Relaxed surfaces of Mo3Si4 (I4/mmm)

Miller indices refer to the conventional cell with roughly a = 3.2 Å, c = 19.1 Å. A slab's termination, or an adsorbate's site, needn't be the most stable one. Unless it was free, the lattice is the bulk crystal's, which may come from another functional.

A (001) slab (Mo3Si4), relaxed in RPBE with the first 4 atoms held:
7
Lattice="3.2115 0 0 0 3.2115 0 0 0 22.7532" pbc="T T F"
Si 0 0 6.138
Mo 1.606 1.606 7.387
Si 0 0 8.677
Si 1.606 1.606 10.058
Mo 0 0 11.304
Mo 1.606 1.606 13.023
Si 0 0 14.088

A (001) slab with C added as an adsorbate (CMo12Si16), relaxed in RPBE with the first 16 atoms held:
29
Lattice="6.4229 0 0 0 6.4229 0 0 0 22.7532" pbc="T T F"
Si 0 0 6.138
Si 3.211 0 6.138
Si 0 3.211 6.138
Si 3.211 3.211 6.138
Mo 1.606 1.606 7.387
Mo 4.817 1.606 7.387
Mo 1.606 4.817 7.387
Mo 4.817 4.817 7.387
Si 0 0 8.677
Si 3.211 0 8.677
Si 0 3.211 8.677
Si 3.211 3.211 8.677
Si 1.606 1.606 10.058
Si 4.817 1.606 10.058
Si 1.606 4.817 10.058
Si 4.817 4.817 10.058
Mo 3.211 0.003 11.279
Mo 0 3.213 11.305
Mo 3.211 3.208 11.279
Mo 0 6.422 11.305
Mo 1.541 1.606 12.975
Mo 4.878 1.606 12.975
Mo 1.572 4.817 13.032
Mo 4.847 4.817 13.033
Si 3.209 0.007 13.99
Si 3.209 3.205 13.99
Si 6.421 3.372 14.322
Si 6.421 6.262 14.322
C 6.421 1.606 14.615

A (001) slab with C added as an adsorbate (CMo12Si16), relaxed in RPBE with the first 16 atoms held:
29
Lattice="6.4229 0 0 0 6.4229 0 0 0 22.7532" pbc="T T F"
Si 0 0 6.177
Si 3.211 0 6.177
Si 0 3.211 6.177
Si 3.211 3.211 6.177
Mo 1.606 1.606 7.241
Mo 4.817 1.606 7.241
Mo 1.606 4.817 7.241
Mo 4.817 4.817 7.241
Mo 0 0 8.964
Mo 3.211 0 8.964
Mo 0 3.211 8.964
Mo 3.211 3.211 8.964
Si 1.606 1.606 10.195
Si 4.817 1.606 10.195
Si 1.606 4.817 10.195
Si 4.817 4.817 10.195
Si 3.211 0.007 11.581
Si 0 3.237 11.577
Si 3.211 3.205 11.581
Si 0 6.397 11.577
Mo 1.589 1.606 12.863
Mo 4.833 1.606 12.863
Mo 1.593 4.817 12.922
Mo 4.829 4.817 12.922
Si 3.211 3.257 14.135
Si 3.211 6.377 14.135
Si 0 3.374 14.25
Si 0 6.261 14.25
C 6.421 1.606 14.467

A (001) slab with O added as an adsorbate (Mo12OSi16), relaxed in RPBE with the first 16 atoms held:
29
Lattice="6.4229 0 0 0 6.4229 0 0 0 22.7532" pbc="T T F"
Si 0 0 6.177
Si 3.211 0 6.177
Si 0 3.211 6.177
Si 3.211 3.211 6.177
Mo 1.606 1.606 7.241
Mo 4.817 1.606 7.241
Mo 1.606 4.817 7.241
Mo 4.817 4.817 7.241
Mo 0 0 8.964
Mo 3.211 0 8.964
Mo 0 3.211 8.964
Mo 3.211 3.211 8.964
Si 1.606 1.606 10.195
Si 4.817 1.606 10.195
Si 1.606 4.817 10.195
Si 4.817 4.817 10.195
Si 0 0.019 11.573
Si 3.211 0.066 11.594
Si 3.211 3.146 11.594
Si 0 3.193 11.573
Mo 1.63 4.817 12.768
Mo 4.792 4.817 12.768
Mo 1.55 1.606 12.992
Mo 4.873 1.606 12.992
Si 3.211 3.225 14.139
Si 3.211 6.409 14.139
Si 0 3.485 14.207
Si 0 6.15 14.207
O 0 4.817 15.376

A (001) slab with O added as an adsorbate (Mo12OSi16), relaxed in RPBE with the first 16 atoms held:
29
Lattice="6.4229 0 0 0 6.4229 0 0 0 22.7532" pbc="T T F"
Si 0 0 6.177
Si 3.211 0 6.177
Si 0 3.211 6.177
Si 3.211 3.211 6.177
Mo 1.606 1.606 7.241
Mo 4.817 1.606 7.241
Mo 1.606 4.817 7.241
Mo 4.817 4.817 7.241
Mo 0 0 8.964
Mo 3.211 0 8.964
Mo 0 3.211 8.964
Mo 3.211 3.211 8.964
Si 1.606 1.606 10.195
Si 4.817 1.606 10.195
Si 1.606 4.817 10.195
Si 4.817 4.817 10.195
Si 0.002 3.211 11.547
Si 3.212 6.421 11.547
Si 3.213 3.21 11.607
Si 0.001 6.422 11.577
Mo 1.602 1.598 12.857
Mo 4.824 1.598 12.856
Mo 1.602 4.821 12.858
Mo 4.825 4.821 12.857
Si 0.002 3.209 14.034
Si 3.214 6.421 14.034
Si 3.213 3.21 14.216
Si 0.001 6.422 14.276
O 6.405 0.018 15.839
